Relaxed surfaces of PbHf7O16 (P1)

Miller indices refer to the conventional cell with roughly a = 7.2 Å, b = 7.3 Å, c = 7.3 Å, alpha = 58.7°, beta = 60.8°, gamma = 60.5°. A slab's termination, or an adsorbate's site, needn't be the most stable one. Unless it was free, the lattice is the bulk crystal's, which may come from another functional.

A (010) slab (28 Hf, 64 O and 4 Pb atoms), relaxed in r2SCAN with the first 40 atoms held:
96
Lattice="7.3049 0 0 -0.2799 12.5306 0 0 0 26.8835" pbc="T T F"
O 2.563 2.915 11.325
O 6.075 9.181 11.325
O 0.559 0.517 11.367
O 4.072 6.782 11.367
O 6.078 3.863 11.764
O 2.286 10.128 11.764
Hf 0.593 2.634 12.154
Hf 4.106 8.899 12.154
Hf 4.356 2.668 12.263
Hf 5.759 5.879 12.334
Hf 0.564 8.934 12.263
Hf 1.967 12.144 12.334
Hf 2.229 5.964 12.428
Hf 5.741 12.229 12.428
O 4.049 0.555 12.467
O 0.257 6.821 12.467
O 3.904 4.787 12.965
O 0.111 11.052 12.965
O 6.225 1.711 13.076
O 2.432 7.976 13.076
O 1.15 4.268 13.225
O 4.662 10.534 13.225
O 1.642 1.325 13.442
O 5.154 7.59 13.442
O 4.126 2.658 14.333
O 6.056 5.075 14.301
O 0.334 8.923 14.333
O 2.263 11.34 14.301
O 2.277 6.01 14.688
O 5.79 12.276 14.688
Hf 4.096 4.721 15.1
Hf 0.304 10.987 15.1
Hf 0.565 4.838 15.204
Hf 4.077 11.103 15.204
Hf 5.751 1.744 15.309
Hf 1.958 8.009 15.309
Pb 2.175 1.779 15.41
O 0.2 2.746 15.376
Pb 5.688 8.045 15.41
O 3.712 9.011 15.376
O 1.858 8.265 7.868
O 0.881 4.855 8.279
O 2.613 7.134 8.319
O 6.378 0.756 8.437
O 4.19 10.897 8.372
O 2.545 1.747 8.59
O 6.071 8.01 8.596
Pb 6 3.579 8.94
O 3.876 4.933 8.999
O 0.253 10.947 9.01
Hf 4.517 0.396 9.22
Hf 0.624 6.71 9.171
Hf 0.9 0.689 9.329
Pb 2.217 9.996 9.339
Hf 2.22 3.795 9.36
Hf 4.497 6.854 9.387
Hf 5.75 9.959 9.358
O 0.487 2.642 10.014
O 3.968 8.873 10.017
O 6.223 5.989 10.149
O 2.389 12.149 10.111
O 4.874 1.944 10.373
O 1.152 8.264 10.395
O 1.689 5.479 10.572
O 5.231 11.663 10.565
O 0.077 6.863 15.942
O 3.951 0.658 15.983
O 5.897 10.162 16.095
O 2.499 3.846 16.164
O 0.961 0.057 16.257
O 4.472 6.353 16.283
O 5.286 3.613 16.435
O 1.36 9.745 16.466
O 2.166 7.26 17.235
O 3.7 11.021 17.247
O 6.051 1.176 17.365
O 0.509 4.791 17.439
O 2.19 1.689 17.647
O 5.815 8.093 17.741
Hf 0.159 6.897 18.071
Hf 0.559 0.476 18.198
Hf 4.057 0.572 18.195
Hf 2.063 3.672 18.24
Hf 3.949 6.905 18.186
Hf 5.263 10.198 18.229
Hf 5.918 3.641 18.316
Hf 1.82 10.008 18.381
O -0.106 10.974 18.409
O 5.784 5.646 18.789
O 4.232 2.645 18.86
O 2.942 5.315 18.924
O 3.683 8.927 18.888
O 0.329 2.693 19.028
O 2.06 12.065 18.962
O 0.82 8.419 19.151
O 4.932 11.909 19.279

A (010) slab (14 Hf, 32 O and 2 Pb atoms), relaxed in r2SCAN with the first 20 atoms held:
48
Lattice="7.1827 0 0 -3.5722 6.3719 0 0 0 26.0239" pbc="T T F"
O 0.841 3.413 10.904
Hf 1.023 5.601 11.294
Hf 2.725 2.495 11.403
Hf -0.762 2.149 11.474
O 4.718 3.26 11.608
Hf -2.681 5.399 11.569
O 1.099 1.064 12.106
O 2.647 4.593 12.216
O -0.675 5.287 12.365
O 5.224 0.784 12.582
O -0.205 2.801 13.442
O 2.846 2.299 13.474
O -2.746 5.419 13.828
Hf 1.062 1.264 14.241
Hf -0.886 4.499 14.345
Hf 2.849 4.163 14.45
O 1.118 5.203 14.516
Pb 4.567 1.027 14.55
O 4.701 3.103 15.09
O 2.613 0.194 15.222
O -0.829 4.744 7.456
O 3.367 5.149 7.546
O 4.473 1.262 7.667
O 1.096 1.161 8.083
Hf 4.655 3.813 8.34
Hf 6.223 0.433 8.439
Hf 2.906 0.186 8.475
Pb 0.939 3.402 8.487
O -1.023 2.5 9.242
O 1.089 5.485 9.176
O 3.024 3.19 9.399
O -1.969 5.21 9.68
O 3.355 0.791 10.432
O 6.504 0.226 10.466
O 6.602 0.861 15.367
O 1.61 2.795 15.594
O -0.614 4.246 16.362
O 3.442 4.82 16.383
O 4.475 1.072 16.872
Hf 6.369 0.204 17.31
Hf -0.658 6.018 17.349
Hf 4.664 3.278 17.356
Hf 1.081 3.089 17.509
O 1.187 0.794 17.562
O 1.219 5.185 18.014
O -0.762 2.25 18.063
O 2.921 2.868 18.243
O -1.83 4.804 18.5

A (111) slab (14 Hf, 32 O and 2 Pb atoms), relaxed in r2SCAN with the first 21 atoms held:
48
Lattice="7.1665 0 0 3.5765 6.3835 0 0 0 26.1244" pbc="T T F"
O 4.456 1.099 10.868
Hf 8.262 5.264 11.326
Hf 6.337 1.979 11.402
Hf 2.87 2.358 11.486
O 1.181 1.238 11.589
Hf 4.555 5.474 11.587
O 4.754 3.434 12.12
O 9.87 6.295 12.157
O 6.547 5.608 12.375
O 8.875 3.717 12.68
O 3.483 1.68 13.444
O 6.564 2.297 13.491
O 4.507 5.458 13.814
Hf 4.682 3.261 14.25
Hf 2.784 0.013 14.372
Pb 6.489 0.318 14.51
Hf 8.156 3.459 14.569
O 8.302 5.581 14.561
O 1.236 1.43 15.127
O 6.285 4.296 15.2
O 2.989 3.619 15.331
O 2.961 0.224 7.531
O 8.294 3.039 7.646
O 3.536 5.705 7.554
O 4.569 3.072 8.071
Hf 1.071 0.807 8.332
Pb 6.508 4.259 8.401
Hf 2.749 4.097 8.455
Hf 4.379 1.109 8.752
O 8.363 5.475 9.172
O 6.471 1.368 9.296
O 2.626 1.994 9.403
O 5.233 5.741 9.691
O 7.111 3.651 10.526
O 3 4.28 10.488
O 5.198 1.746 15.629
O 3.051 0.235 16.39
O 3.587 5.986 16.48
O 8.094 3.419 16.81
Hf 2.813 4.251 17.299
Hf 6.551 4.828 17.346
Hf 1.159 1.199 17.381
Hf 4.72 1.395 17.551
O 4.84 3.668 17.556
O 8.449 5.657 18.009
O 2.877 2.248 18.093
O 6.572 1.616 18.246
O 5.44 6.062 18.534

A (100) slab (14 Hf, 32 O and 2 Pb atoms), relaxed in r2SCAN with the first 20 atoms held:
48
Lattice="7.1665 0 0 -3.5346 6.3928 0 0 0 26.1171" pbc="T T F"
O 2.611 4.447 10.895
Hf 6.363 0.281 11.33
Hf 4.482 3.553 11.441
Hf 1.008 3.183 11.508
O -0.684 4.32 11.573
Hf 2.664 0.064 11.652
O 2.891 2.123 12.125
O -2.753 5.636 12.274
O 1.139 6.357 12.41
O -0.19 1.853 12.681
O 1.56 3.906 13.436
O 4.729 3.325 13.533
O 2.62 0.005 13.852
Pb 2.815 2.342 14.34
Hf 0.937 5.565 14.406
Hf -2.523 5.246 14.505
Hf -0.89 2.102 14.573
O 2.929 6.347 14.572
O 4.423 1.238 15.24
O -0.677 4.132 15.152
O -2.07 6.291 7.436
O 1.247 5.632 7.622
O -0.876 2.201 7.732
O 2.915 2.388 8.194
Pb -0.785 4.758 8.251
Hf 0.873 1.434 8.5
Hf 4.666 1.203 8.583
Hf 2.601 4.436 8.771
O 6.454 0.071 9.251
O 0.845 3.515 9.333
O 4.591 4.245 9.393
O -0.145 6.379 9.733
O 1.094 1.251 10.538
O 5.198 1.887 10.461
O 1.043 1.915 15.356
O 3.421 3.94 15.675
O 1.197 5.331 16.409
O -1.951 5.927 16.405
O -0.951 2.105 16.821
Hf 0.913 1.268 17.334
Hf 4.65 0.711 17.403
Hf -0.739 4.352 17.371
O 2.935 1.89 17.523
Hf 2.852 4.161 17.589
O 0.98 3.305 18.085
O 2.995 6.28 18.086
O 4.699 3.92 18.276
O -0.071 5.891 18.513

A (001) slab (14 Hf, 32 O and 2 Pb atoms), relaxed in r2SCAN with the first 21 atoms held:
48
Lattice="7.1827 0 0 3.5553 6.3953 0 0 0 26.0807" pbc="T T F"
O 6.147 3.815 10.903
Hf 6.349 1.581 11.33
Hf 8.002 4.714 11.413
Hf 4.523 5.044 11.499
Hf 2.614 1.802 11.603
O 2.825 3.933 11.604
O 6.386 6.147 12.142
O 4.618 1.904 12.321
O 7.937 2.623 12.267
O 6.942 0.004 12.661
O 5.152 4.422 13.42
O 8.209 4.969 13.504
O 2.541 1.752 13.848
Hf 6.349 5.957 14.278
Pb 4.495 2.684 14.374
Hf 8.172 3.059 14.48
O 6.539 1.864 14.594
Hf 9.836 6.15 14.573
O 4.396 0.558 15.242
O 2.774 4.155 15.157
O 4.646 6.244 15.36
O 1.644 2.287 7.32
O 4.672 2.709 7.641
O 9.65 5.757 7.795
O 6.615 5.777 8.159
Pb 0.928 0.476 8.309
Hf 2.726 3.577 8.381
Hf 4.638 0.724 8.559
Hf 6.113 3.801 8.766
O 6.36 1.807 9.248
O 4.353 4.629 9.376
O 8.204 3.885 9.456
O 3.251 1.945 9.648
O 5.088 0.012 10.449
O 1.036 0.594 10.55
O 6.88 4.381 15.591
O 1.561 2.334 16.394
O 4.67 2.931 16.428
O 9.759 6.138 16.842
Hf 0.892 0.587 17.286
Hf 4.633 1.11 17.379
Hf 2.776 3.907 17.356
Hf 6.367 4.089 17.524
O 6.459 6.386 17.549
O 6.51 1.99 18.029
O 4.517 4.938 18.07
O 8.209 4.339 18.23
O 3.481 2.37 18.505
